Relaxed structures: Cmcm Y3Ge4(001) on P21/m Pt6Si5(001)

6 cells of Y3Ge4(001) on 6 of Pt6Si5(001), with [010] along [010]; the film is strained by +1.2% and −0.7% in the plane and +0.0% along its normal. The learned potential PET-MAD placed the film on the substrate, for up to three pairs of terminations. DFT then relaxed up to 6 Å on each side of the interface, with the rest of the substrate held and the rest of the film rigid, and the same atoms of each slab alone.

The interface (48 Ge, 72 Pt, 60 Si and 36 Y atoms), relaxed in r2SCAN+rVV10:
216
Lattice="10.5543 0 0 0 12.3482 0 0 0 43.2" pbc="T T F"
Pt 2.643 4.612 7.466
Pt 6.161 4.612 7.466
Pt 9.679 4.612 7.466
Pt 2.643 10.786 7.466
Pt 6.161 10.786 7.466
Pt 9.679 10.786 7.466
Si 2.643 0.788 7.588
Si 6.162 0.788 7.588
Si 9.68 0.788 7.588
Pt 0.883 2.346 7.631
Pt 4.401 2.346 7.631
Pt 7.919 2.346 7.631
Si 2.643 6.962 7.588
Si 6.162 6.962 7.588
Si 9.68 6.962 7.588
Pt 0.883 8.52 7.631
Pt 4.401 8.52 7.631
Pt 7.919 8.52 7.631
Si 0.882 4.36 9.004
Si 4.401 4.36 9.004
Si 7.919 4.36 9.004
Si 0.882 10.534 9.004
Si 4.401 10.534 9.004
Si 7.919 10.534 9.004
Si 0.879 1.571 9.839
Si 4.398 1.571 9.839
Si 7.916 1.571 9.839
Si 0.879 7.745 9.839
Si 4.398 7.745 9.839
Si 7.916 7.745 9.839
Pt 2.636 5.979 9.929
Pt 6.155 5.979 9.929
Pt 9.673 5.979 9.929
Pt 2.636 12.153 9.929
Pt 6.155 12.153 9.929
Pt 9.673 12.153 9.929
Pt 0.879 4.264 11.438
Pt 4.397 4.264 11.438
Pt 7.915 4.264 11.438
Pt 0.879 10.438 11.438
Pt 4.397 10.438 11.438
Pt 7.915 10.438 11.438
Pt 2.637 1.985 11.512
Pt 6.155 1.985 11.512
Pt 9.673 1.985 11.512
Pt 2.637 8.159 11.512
Pt 6.155 8.159 11.512
Pt 9.673 8.159 11.512
Si 2.639 5.726 12.36
Si 6.157 5.726 12.36
Si 9.675 5.726 12.36
Si 2.639 11.9 12.36
Si 6.157 11.9 12.36
Si 9.675 11.9 12.36
Si 0.879 2.625 13.218
Si 4.398 2.625 13.218
Si 7.916 2.625 13.218
Si 0.879 8.799 13.218
Si 4.398 8.799 13.218
Si 7.916 8.799 13.218
Pt 2.639 1.218 14.232
Pt 6.157 1.218 14.232
Pt 9.675 1.218 14.232
Pt 0.879 4.956 14.183
Pt 4.398 4.956 14.183
Pt 7.916 4.956 14.183
Pt 2.639 7.393 14.232
Pt 6.157 7.393 14.232
Pt 9.675 7.393 14.232
Pt 0.879 11.13 14.183
Pt 4.398 11.13 14.183
Pt 7.916 11.13 14.183
Si 2.639 3.55 15.197
Si 6.157 3.55 15.197
Si 9.675 3.55 15.197
Si 2.639 9.724 15.197
Si 6.157 9.724 15.197
Si 9.675 9.724 15.197
Si 0.879 0.448 16.055
Si 4.398 0.448 16.055
Si 7.916 0.448 16.055
Si 0.879 6.623 16.055
Si 4.398 6.623 16.055
Si 7.916 6.623 16.055
Pt 0.848 4.202 16.885
Pt 7.873 4.234 16.898
Pt 4.462 4.277 16.899
Pt 9.687 8.074 16.947
Pt 0.837 10.426 16.896
Pt 4.372 10.408 16.891
Pt 7.971 10.381 16.889
Pt 2.672 1.935 16.977
Pt 6.142 1.911 16.977
Pt 9.649 1.907 16.953
Pt 2.625 8.089 16.972
Pt 6.149 8.103 16.983
Pt 7.856 0.2 18.491
Pt 0.901 0.267 18.517
Si 2.662 4.29 18.461
Si 9.635 4.497 18.537
Pt 0.887 6.387 18.485
Pt 7.927 6.429 18.518
Si 6.164 10.473 18.5
Si 2.616 10.672 18.516
Pt 4.427 0.225 18.559
Si 6.161 4.592 18.591
Pt 4.369 6.446 18.588
Si 9.686 10.775 18.596
Si 9.593 1.772 19.335
Si 9.717 8.052 19.315
Si 6.153 1.843 19.408
Si 2.544 7.945 19.431
Si 2.728 1.687 19.475
Si 6.189 7.855 19.492
Si 0.899 5.127 20.5
Si 7.902 11.389 20.614
Si 7.923 5.263 20.732
Si 4.414 11.388 20.727
Pt 2.753 3.663 20.79
Pt 9.626 3.681 20.823
Si 4.303 5.387 20.839
Pt 6.138 9.806 20.838
Pt 2.601 9.922 20.8
Si 0.914 11.519 20.77
Pt 6.041 3.82 20.879
Pt 9.754 9.943 20.861
Pt 7.883 1.352 21.023
Pt 0.815 1.498 21.009
Pt 0.682 7.397 21.078
Pt 4.276 7.646 21.147
Pt 8.169 7.563 21.106
Pt 4.591 1.289 21.188
Ge 9.682 1.982 22.861
Y 6.426 6.6 23.043
Ge 4.311 4.116 23.056
Ge 9.725 6.739 23.075
Ge 4.49 9.207 23.052
Y 1.383 4.586 23.243
Y 1.574 8.791 23.335
Y 7.034 10.957 23.335
Y 1.861 0.46 23.356
Y 6.871 2.574 23.403
Ge 9.98 10.856 23.424
Ge 4.702 0.495 23.576
Ge 6.327 8.72 25.247
Y 9.269 4.665 25.277
Ge 1.119 6.702 25.349
Y 3.969 6.667 25.294
Ge 6.397 0.56 25.442
Y 9.307 0.555 25.431
Ge 1.107 2.578 25.359
Ge 6.414 4.69 25.364
Y 9.219 8.727 25.397
Ge 1.074 10.786 25.391
Y 3.966 2.607 25.535
Y 3.999 10.784 25.485
Ge 10.032 2.635 27.338
Ge 10.034 6.675 27.327
Ge 4.772 8.685 27.317
Ge 4.757 0.516 27.421
Ge 4.77 4.712 27.355
Ge 10.014 10.794 27.379
Y 1.68 0.555 27.549
Y 6.987 2.649 27.546
Y 1.706 4.661 27.532
Y 7.002 6.697 27.535
Y 1.708 8.706 27.544
Y 6.969 10.762 27.536
Ge 8.802 0.521 28.901
Ge 3.525 2.579 28.901
Ge 8.802 4.637 28.901
Ge 3.525 6.695 28.901
Ge 8.802 8.753 28.901
Ge 3.525 10.811 28.901
Y 5.298 0.539 30.275
Y 0.021 2.597 30.275
Y 5.298 4.655 30.275
Y 0.021 6.713 30.275
Y 5.298 8.771 30.275
Y 0.021 10.829 30.275
Ge 2.248 0.529 30.459
Ge 7.525 2.587 30.459
Ge 2.248 4.645 30.459
Ge 7.525 6.703 30.459
Ge 2.248 8.761 30.459
Ge 7.525 10.819 30.459
Y 8.286 0.532 32.406
Y 3.009 2.59 32.406
Y 8.286 4.648 32.406
Y 3.009 6.706 32.406
Y 8.286 8.764 32.406
Y 3.009 10.822 32.406
Ge 0.59 0.534 32.504
Ge 5.867 2.592 32.504
Ge 0.59 4.65 32.504
Ge 5.867 6.708 32.504
Ge 0.59 8.766 32.504
Ge 5.867 10.824 32.504
Ge 2.263 0.532 34.429
Ge 7.54 2.59 34.429
Ge 2.263 4.649 34.429
Ge 7.54 6.707 34.429
Ge 2.263 8.764 34.429
Ge 7.54 10.823 34.429
Y 5.26 0.534 34.662
Y 10.537 2.592 34.662
Y 5.26 4.65 34.662
Y 10.537 6.708 34.662
Y 5.26 8.766 34.662
Y 10.537 10.824 34.662
Ge 8.213 0.534 35.754
Ge 2.936 2.592 35.754
Ge 8.213 4.65 35.754
Ge 2.936 6.708 35.754
Ge 8.213 8.766 35.754
Ge 2.936 10.824 35.754

The strained slab of Cmcm Y3Ge4(001) alone (48 Ge and 36 Y atoms), relaxed in r2SCAN+rVV10:
84
Lattice="10.5543 0 0 0 12.3482 0 0 0 25.6" pbc="T T F"
Y 1.583 0.534 6.596
Ge 4.734 0.534 6.583
Y 6.859 2.592 6.596
Ge 10.012 2.592 6.582
Y 1.583 4.65 6.596
Ge 4.734 4.651 6.583
Y 6.859 6.708 6.597
Ge 10.012 6.708 6.582
Y 1.582 8.766 6.596
Ge 4.734 8.767 6.583
Y 6.859 10.825 6.596
Ge 10.012 10.825 6.582
Ge 6.293 0.534 8.591
Ge 1.016 2.592 8.591
Ge 6.293 4.65 8.591
Ge 1.016 6.709 8.591
Ge 6.293 8.767 8.591
Ge 1.016 10.825 8.591
Y 9.206 0.535 8.659
Y 3.929 2.593 8.659
Y 9.206 4.651 8.659
Y 3.929 6.709 8.659
Y 9.206 8.767 8.659
Y 3.929 10.825 8.659
Ge 4.652 0.533 10.659
Ge 9.929 2.591 10.658
Ge 4.652 4.65 10.659
Ge 9.929 6.707 10.658
Ge 4.652 8.766 10.659
Ge 9.929 10.824 10.658
Y 1.581 0.534 10.819
Y 6.858 2.592 10.82
Y 1.581 4.65 10.819
Y 6.858 6.708 10.819
Y 1.581 8.766 10.819
Y 6.858 10.824 10.819
Ge 8.676 0.528 12.172
Ge 3.399 2.587 12.172
Ge 8.676 4.645 12.172
Ge 3.399 6.703 12.172
Ge 8.676 8.761 12.172
Ge 3.399 10.819 12.172
Y 5.172 0.547 13.547
Y 10.45 2.605 13.547
Y 5.172 4.663 13.547
Y 10.45 6.721 13.547
Y 5.172 8.779 13.547
Y 10.45 10.837 13.547
Ge 2.122 0.537 13.73
Ge 7.4 2.595 13.73
Ge 2.122 4.653 13.73
Ge 7.4 6.711 13.73
Ge 2.122 8.769 13.73
Ge 7.4 10.827 13.73
Y 8.161 0.54 15.678
Y 2.884 2.598 15.678
Y 8.161 4.656 15.678
Y 2.884 6.714 15.678
Y 8.161 8.772 15.678
Y 2.884 10.83 15.678
Ge 0.464 0.542 15.775
Ge 5.741 2.6 15.775
Ge 0.464 4.658 15.775
Ge 5.741 6.716 15.775
Ge 0.464 8.774 15.775
Ge 5.741 10.832 15.775
Ge 2.137 0.54 17.7
Ge 7.414 2.598 17.7
Ge 2.137 4.656 17.7
Ge 7.414 6.714 17.7
Ge 2.137 8.772 17.7
Ge 7.414 10.831 17.7
Y 5.134 0.542 17.933
Y 10.412 2.6 17.933
Y 5.134 4.658 17.933
Y 10.412 6.716 17.933
Y 5.134 8.774 17.933
Y 10.412 10.832 17.933
Ge 8.087 0.542 19.025
Ge 2.81 2.6 19.025
Ge 8.087 4.658 19.025
Ge 2.81 6.716 19.025
Ge 8.087 8.774 19.025
Ge 2.81 10.832 19.025

The interface (48 Ge, 72 Pt, 60 Si and 36 Y atoms), relaxed in r2SCAN+rVV10:
216
Lattice="10.5543 0 0 0 12.3482 0 0 0 40.96" pbc="T T F"
Pt 2.643 4.612 6.529
Pt 6.161 4.612 6.529
Pt 9.679 4.612 6.529
Pt 2.643 10.786 6.529
Pt 6.161 10.786 6.529
Pt 9.679 10.786 6.529
Si 2.643 0.788 6.651
Si 6.162 0.788 6.651
Si 9.68 0.788 6.651
Pt 0.883 2.346 6.693
Pt 4.401 2.346 6.693
Pt 7.919 2.346 6.693
Si 2.643 6.962 6.651
Si 6.162 6.962 6.651
Si 9.68 6.962 6.651
Pt 0.883 8.52 6.693
Pt 4.401 8.52 6.693
Pt 7.919 8.52 6.693
Si 0.882 4.36 8.066
Si 4.401 4.36 8.066
Si 7.919 4.36 8.066
Si 0.882 10.534 8.066
Si 4.401 10.534 8.066
Si 7.919 10.534 8.066
Si 0.879 1.571 8.902
Si 4.398 1.571 8.902
Si 7.916 1.571 8.902
Si 0.879 7.745 8.902
Si 4.398 7.745 8.902
Si 7.916 7.745 8.902
Pt 2.636 5.979 8.992
Pt 6.155 5.979 8.992
Pt 9.673 5.979 8.992
Pt 2.636 12.153 8.992
Pt 6.155 12.153 8.992
Pt 9.673 12.153 8.992
Pt 0.879 4.264 10.501
Pt 4.397 4.264 10.501
Pt 7.915 4.264 10.501
Pt 0.879 10.438 10.501
Pt 4.397 10.438 10.501
Pt 7.915 10.438 10.501
Pt 2.637 1.985 10.574
Pt 6.155 1.985 10.574
Pt 9.673 1.985 10.574
Pt 2.637 8.159 10.574
Pt 6.155 8.159 10.574
Pt 9.673 8.159 10.574
Si 2.639 5.726 11.423
Si 6.157 5.726 11.423
Si 9.675 5.726 11.423
Si 2.639 11.9 11.423
Si 6.157 11.9 11.423
Si 9.675 11.9 11.423
Si 0.879 2.625 12.281
Si 4.398 2.625 12.281
Si 7.916 2.625 12.281
Si 0.879 8.799 12.281
Si 4.398 8.799 12.281
Si 7.916 8.799 12.281
Pt 0.879 4.956 13.246
Pt 4.398 4.956 13.246
Pt 7.916 4.956 13.246
Pt 0.879 11.13 13.246
Pt 4.398 11.13 13.246
Pt 7.916 11.13 13.246
Pt 2.639 1.218 13.294
Pt 6.157 1.218 13.294
Pt 9.675 1.218 13.294
Pt 2.639 7.393 13.294
Pt 6.157 7.393 13.294
Pt 9.675 7.393 13.294
Si 2.639 3.55 14.259
Si 6.157 3.55 14.259
Si 9.675 3.55 14.259
Si 2.639 9.724 14.259
Si 6.157 9.724 14.259
Si 9.675 9.724 14.259
Si 0.879 0.448 15.118
Si 4.398 0.448 15.118
Si 7.916 0.448 15.118
Si 0.879 6.623 15.118
Si 4.398 6.623 15.118
Si 7.916 6.623 15.118
Pt 4.362 4.205 15.949
Pt 7.909 4.244 15.95
Pt 0.921 10.4 15.944
Pt 2.624 1.906 16.009
Pt 9.646 1.918 16.029
Pt 0.879 4.241 15.97
Pt 2.649 8.07 15.995
Pt 6.148 8.082 16.033
Pt 9.674 8.1 16.043
Pt 4.436 10.413 15.953
Pt 7.894 10.421 15.969
Pt 6.177 1.922 16.051
Pt 0.83 0.243 17.56
Pt 4.417 0.262 17.572
Si 6.138 4.355 17.582
Si 2.623 4.521 17.641
Si 9.647 4.475 17.58
Pt 0.885 6.412 17.621
Pt 4.409 6.361 17.574
Pt 7.885 6.411 17.609
Si 9.703 10.532 17.552
Si 2.678 10.747 17.561
Si 6.161 10.701 17.638
Pt 7.919 0.223 17.659
Si 2.507 1.885 18.374
Si 2.752 7.993 18.356
Si 6.119 7.982 18.448
Si 6.125 1.734 18.548
Si 9.619 1.779 18.465
Si 9.691 7.888 18.503
Si 4.335 5.204 19.747
Si 1.015 11.471 19.717
Si 0.706 5.288 19.788
Si 7.808 5.295 19.797
Pt 2.765 9.908 19.799
Si 8.135 11.349 19.784
Si 4.448 11.511 19.765
Pt 6.109 3.691 19.93
Pt 9.504 3.718 19.879
Pt 9.913 9.833 19.863
Pt 6.239 9.914 19.925
Pt 2.481 3.756 19.953
Pt 0.805 1.41 20.126
Pt 4.117 1.429 20.081
Pt 4.432 7.565 20.103
Pt 7.861 7.561 20.135
Pt 1.152 7.589 20.151
Pt 7.889 1.342 20.264
Ge 2.392 5.889 21.783
Ge 1.411 9.506 21.856
Ge 2.446 1.66 21.999
Ge 7.846 3.28 21.974
Ge 7.108 11.559 22.03
Ge 7.034 8.415 22.218
Y 9.911 7.529 22.321
Y 10.086 11.961 22.296
Y 0.286 3.59 22.443
Y 5.608 5.758 22.369
Y 4.53 9.804 22.356
Y 5.479 1.625 22.456
Ge 3.655 3.679 23.803
Ge 8.704 9.815 23.861
Ge 8.925 1.609 24.029
Ge 3.52 11.976 23.966
Ge 8.861 5.59 24.059
Ge 3.672 7.688 24.104
Y 1.683 5.699 25.042
Y 1.596 9.786 24.952
Y 1.672 1.609 25.061
Y 6.97 3.61 25.134
Y 6.896 7.797 25.101
Y 6.919 11.862 25.081
Ge 4.681 1.597 25.292
Ge 9.996 3.63 25.308
Ge 4.74 5.66 25.273
Ge 9.932 7.739 25.292
Ge 4.631 9.84 25.338
Ge 10.002 11.854 25.312
Ge 6.276 1.596 27.284
Y 9.152 1.576 27.284
Y 3.875 3.634 27.284
Ge 0.999 3.654 27.284
Ge 6.276 5.712 27.284
Y 9.152 5.692 27.284
Ge 0.999 7.77 27.284
Y 3.875 7.75 27.284
Ge 6.276 9.828 27.284
Y 9.152 9.808 27.284
Ge 0.999 11.886 27.284
Y 3.875 11.866 27.284
Ge 4.639 1.568 29.283
Ge 9.916 3.626 29.283
Ge 4.639 5.684 29.283
Ge 9.916 7.742 29.283
Ge 4.639 9.8 29.283
Ge 9.916 11.858 29.283
Y 1.585 1.576 29.466
Y 6.862 3.634 29.466
Y 1.585 5.692 29.466
Y 6.862 7.75 29.466
Y 1.585 9.809 29.466
Y 6.862 11.867 29.466
Ge 8.618 1.577 30.866
Ge 3.341 3.635 30.866
Ge 8.618 5.693 30.866
Ge 3.341 7.751 30.866
Ge 8.618 9.809 30.866
Ge 3.341 11.867 30.866
Y 5.11 1.578 32.22
Y 10.387 3.636 32.22
Y 5.11 5.694 32.22
Y 10.387 7.752 32.22
Y 5.11 9.81 32.22
Y 10.387 11.868 32.22
Ge 2.059 1.577 32.398
Ge 7.336 3.635 32.398
Ge 2.059 5.693 32.398
Ge 7.336 7.751 32.398
Ge 2.059 9.809 32.398
Ge 7.336 11.867 32.398
Ge 0.565 1.576 34.443
Y 8.055 1.576 34.374
Y 2.778 3.634 34.374
Ge 5.842 3.634 34.443
Ge 0.565 5.692 34.443
Y 8.055 5.692 34.374
Y 2.778 7.75 34.374
Ge 5.842 7.75 34.443
Ge 0.565 9.809 34.443
Y 8.055 9.808 34.374
Y 2.778 11.866 34.374
Ge 5.842 11.867 34.443

The strained slab of Cmcm Y3Ge4(001) alone (48 Ge and 36 Y atoms), relaxed in r2SCAN+rVV10:
84
Lattice="10.5543 0 0 0 12.3482 0 0 0 25.6" pbc="T T F"
Ge 1.811 1.587 6.577
Ge 7.088 3.646 6.577
Ge 1.811 5.704 6.577
Ge 7.088 7.762 6.577
Ge 1.811 9.82 6.577
Ge 7.088 11.878 6.577
Y 4.953 1.587 7.075
Y 10.23 3.645 7.075
Y 4.953 5.703 7.075
Y 10.23 7.761 7.075
Y 4.953 9.819 7.075
Y 10.23 11.877 7.075
Ge 8.13 1.588 7.772
Ge 2.853 3.646 7.772
Ge 8.13 5.704 7.772
Ge 2.853 7.762 7.772
Ge 8.13 9.82 7.772
Ge 2.853 11.878 7.772
Y 1.582 1.587 9.702
Y 6.859 3.645 9.702
Y 1.582 5.703 9.702
Y 6.859 7.761 9.702
Y 1.582 9.819 9.702
Y 6.859 11.877 9.702
Ge 4.667 1.577 9.966
Ge 9.944 3.635 9.966
Ge 4.667 5.693 9.966
Ge 9.944 7.751 9.966
Ge 4.667 9.809 9.966
Ge 9.944 11.867 9.966
Ge 6.287 1.597 11.878
Y 9.163 1.577 11.878
Y 3.886 3.635 11.878
Ge 1.01 3.655 11.878
Ge 6.287 5.713 11.878
Y 9.163 5.693 11.878
Ge 1.01 7.771 11.878
Y 3.886 7.751 11.878
Ge 6.287 9.829 11.878
Y 9.163 9.809 11.878
Ge 1.01 11.887 11.878
Y 3.886 11.867 11.878
Ge 4.65 1.569 13.877
Ge 9.927 3.627 13.877
Ge 4.65 5.685 13.877
Ge 9.927 7.743 13.877
Ge 4.65 9.801 13.877
Ge 9.927 11.859 13.877
Y 1.596 1.577 14.06
Y 6.873 3.636 14.06
Y 1.596 5.694 14.06
Y 6.873 7.752 14.06
Y 1.596 9.81 14.06
Y 6.873 11.868 14.06
Ge 8.629 1.578 15.46
Ge 3.352 3.636 15.46
Ge 8.629 5.694 15.46
Ge 3.352 7.752 15.46
Ge 8.629 9.81 15.46
Ge 3.352 11.868 15.46
Y 5.12 1.579 16.814
Y 10.398 3.637 16.814
Y 5.12 5.695 16.814
Y 10.398 7.753 16.814
Y 5.12 9.811 16.814
Y 10.398 11.869 16.814
Ge 2.07 1.578 16.992
Ge 7.347 3.636 16.992
Ge 2.07 5.694 16.992
Ge 7.347 7.752 16.992
Ge 2.07 9.81 16.992
Ge 7.347 11.868 16.992
Ge 0.576 1.577 19.037
Y 8.066 1.577 18.968
Y 2.789 3.635 18.968
Ge 5.853 3.635 19.037
Ge 0.576 5.694 19.037
Y 8.066 5.693 18.968
Y 2.789 7.751 18.968
Ge 5.853 7.752 19.037
Ge 0.576 9.81 19.037
Y 8.066 9.809 18.968
Y 2.789 11.867 18.968
Ge 5.853 11.868 19.037

The interface (48 Ge, 72 Pt, 60 Si and 36 Y atoms), relaxed in r2SCAN+rVV10:
216
Lattice="10.5543 0 0 0 12.3482 0 0 0 43.2" pbc="T T F"
Si 0.884 3.258 7.315
Si 4.402 3.258 7.315
Si 7.92 3.258 7.315
Si 0.884 9.432 7.315
Si 4.402 9.432 7.315
Si 7.92 9.432 7.315
Si 0.883 0.713 7.885
Si 4.402 0.713 7.885
Si 7.92 0.713 7.885
Pt 2.643 4.916 7.9
Pt 6.161 4.916 7.9
Pt 9.68 4.916 7.9
Si 0.883 6.887 7.885
Si 4.402 6.887 7.885
Si 7.92 6.887 7.885
Pt 2.643 11.09 7.9
Pt 6.161 11.09 7.9
Pt 9.68 11.09 7.9
Pt 2.636 0.927 9.609
Pt 6.155 0.927 9.609
Pt 9.673 0.927 9.609
Pt 2.636 7.102 9.609
Pt 6.155 7.102 9.609
Pt 9.673 7.102 9.609
Pt 0.881 3.326 9.685
Pt 4.4 3.326 9.685
Pt 7.918 3.326 9.685
Pt 0.881 9.5 9.685
Pt 4.4 9.5 9.685
Pt 7.918 9.5 9.685
Si 2.641 4.798 10.448
Si 6.16 4.798 10.448
Si 9.678 4.798 10.448
Si 2.641 10.972 10.448
Si 6.16 10.972 10.448
Si 9.678 10.972 10.448
Si 0.881 1.645 11.347
Si 4.399 1.645 11.347
Si 7.917 1.645 11.347
Si 0.881 7.819 11.347
Si 4.399 7.819 11.347
Si 7.917 7.819 11.347
Pt 0.879 4.007 12.335
Pt 4.398 4.007 12.335
Pt 7.916 4.007 12.335
Pt 0.879 10.181 12.335
Pt 4.398 10.181 12.335
Pt 7.916 10.181 12.335
Pt 2.639 0.27 12.384
Pt 6.157 0.27 12.384
Pt 9.675 0.27 12.384
Pt 2.639 6.444 12.384
Pt 6.157 6.444 12.384
Pt 9.675 6.444 12.384
Si 2.639 2.601 13.349
Si 6.157 2.601 13.349
Si 9.675 2.601 13.349
Si 2.639 8.775 13.349
Si 6.157 8.775 13.349
Si 9.675 8.775 13.349
Si 0.879 5.674 14.207
Si 4.398 5.674 14.207
Si 7.916 5.674 14.207
Si 0.879 11.848 14.207
Si 4.398 11.848 14.207
Si 7.916 11.848 14.207
Pt 0.879 3.282 15.037
Pt 4.398 3.282 15.037
Pt 7.916 3.282 15.037
Pt 0.879 9.457 15.037
Pt 4.398 9.457 15.037
Pt 7.916 9.457 15.037
Pt 2.639 0.954 15.111
Pt 6.157 0.954 15.111
Pt 9.675 0.954 15.111
Pt 2.639 7.128 15.111
Pt 6.157 7.128 15.111
Pt 9.675 7.128 15.111
Si 6.153 9.754 16.628
Si 2.639 3.565 16.677
Si 6.158 3.602 16.71
Si 9.675 3.623 16.704
Pt 0.9 5.447 16.675
Pt 4.378 5.438 16.67
Pt 7.899 5.448 16.676
Si 2.636 9.756 16.716
Si 9.687 9.763 16.677
Pt 0.898 11.61 16.681
Pt 4.395 11.643 16.738
Pt 7.91 11.632 16.674
Si 2.629 0.848 17.511
Si 6.182 0.861 17.517
Si 9.73 0.889 17.465
Si 6.159 6.999 17.474
Si 9.668 6.984 17.495
Si 2.624 7.053 17.505
Pt 6.13 8.94 18.827
Pt 2.65 2.753 18.931
Pt 9.706 2.806 18.945
Pt 9.676 8.933 18.892
Si 7.942 10.471 18.895
Pt 6.167 2.766 18.951
Si 0.906 4.316 19.035
Si 4.434 4.309 18.95
Pt 2.62 8.946 18.99
Si 4.34 10.533 19.049
Pt 8.083 0.467 19.15
Pt 0.832 0.483 19.185
Si 7.908 4.297 19.205
Pt 0.83 6.613 19.16
Pt 4.397 6.633 19.162
Pt 7.987 6.609 19.224
Si 0.851 10.489 19.157
Pt 4.444 0.544 19.294
Pt 6.262 11.164 20.517
Pt 2.744 4.99 20.76
Si 6.027 7.434 20.772
Pt 2.59 11.271 20.797
Si 9.795 1.143 21.023
Si 2.852 1.301 20.956
Pt 7.883 2.548 21.127
Pt 6.275 5.151 21.109
Si 2.792 7.333 21.108
Si 6.045 1.072 21.157
Si 9.389 6.985 21.157
Pt 0.697 8.441 21.172
Pt 7.863 8.966 21.166
Pt 0.895 2.885 21.325
Pt 4.417 9.095 21.374
Pt 10.386 11.264 21.438
Pt 8.954 5.134 22.525
Pt 3.587 3.01 22.606
Ge 4.36 5.364 22.901
Ge 9.524 9.085 22.937
Y 1.213 5.433 23.122
Ge 9.632 2.817 23.19
Y 6.999 11.316 23.221
Y 6.982 7.142 23.436
Y 1.892 9.573 23.415
Ge 4.643 0.922 23.454
Y 1.572 1.072 23.503
Y 6.628 3.294 23.47
Ge 4.718 9.411 23.757
Ge 9.856 11.55 23.815
Ge 6.364 1.133 25.483
Ge 1.086 3.277 25.543
Y 9.303 5.242 25.466
Y 3.997 7.21 25.524
Ge 1.12 7.344 25.48
Ge 6.463 9.331 25.528
Y 3.94 3.239 25.555
Ge 6.401 5.26 25.633
Ge 1.14 11.421 25.613
Y 9.251 1.231 25.687
Y 4.036 11.451 25.675
Y 9.333 9.364 25.757
Ge 4.781 1.197 27.545
Ge 10.083 7.254 27.54
Ge 4.803 9.318 27.522
Ge 10.065 3.272 27.552
Ge 4.772 5.268 27.574
Ge 10.054 11.479 27.601
Y 1.724 1.209 27.736
Y 1.745 5.282 27.743
Y 7.027 7.28 27.747
Y 1.747 9.322 27.745
Y 7.008 3.231 27.754
Y 6.977 11.452 27.751
Ge 8.821 1.159 29.103
Ge 3.544 3.217 29.103
Ge 8.821 5.275 29.103
Ge 3.544 7.333 29.103
Ge 8.821 9.391 29.103
Ge 3.544 11.449 29.103
Y 5.317 1.141 30.477
Y 0.04 3.199 30.477
Y 5.317 5.257 30.477
Y 0.04 7.315 30.477
Y 5.317 9.373 30.477
Y 0.04 11.431 30.477
Ge 2.268 1.151 30.661
Ge 7.545 3.209 30.661
Ge 2.268 5.267 30.661
Ge 7.545 7.325 30.661
Ge 2.268 9.383 30.661
Ge 7.545 11.441 30.661
Y 8.306 1.148 32.609
Y 3.029 3.206 32.609
Y 8.306 5.264 32.609
Y 3.029 7.322 32.609
Y 8.306 9.38 32.609
Y 3.029 11.438 32.609
Ge 0.609 1.146 32.706
Ge 5.886 3.204 32.706
Ge 0.609 5.262 32.706
Ge 5.886 7.32 32.706
Ge 0.609 9.378 32.706
Ge 5.886 11.436 32.706
Ge 2.282 1.147 34.631
Ge 7.559 3.205 34.631
Ge 2.282 5.263 34.631
Ge 7.559 7.322 34.631
Ge 2.282 9.38 34.631
Ge 7.559 11.438 34.631
Y 5.279 1.146 34.864
Y 0.002 3.204 34.864
Y 5.279 5.262 34.864
Y 0.002 7.32 34.864
Y 5.279 9.378 34.864
Y 0.002 11.436 34.864
Ge 8.233 1.146 35.956
Ge 2.955 3.204 35.956
Ge 8.233 5.262 35.956
Ge 2.955 7.32 35.956
Ge 8.233 9.378 35.956
Ge 2.955 11.436 35.956
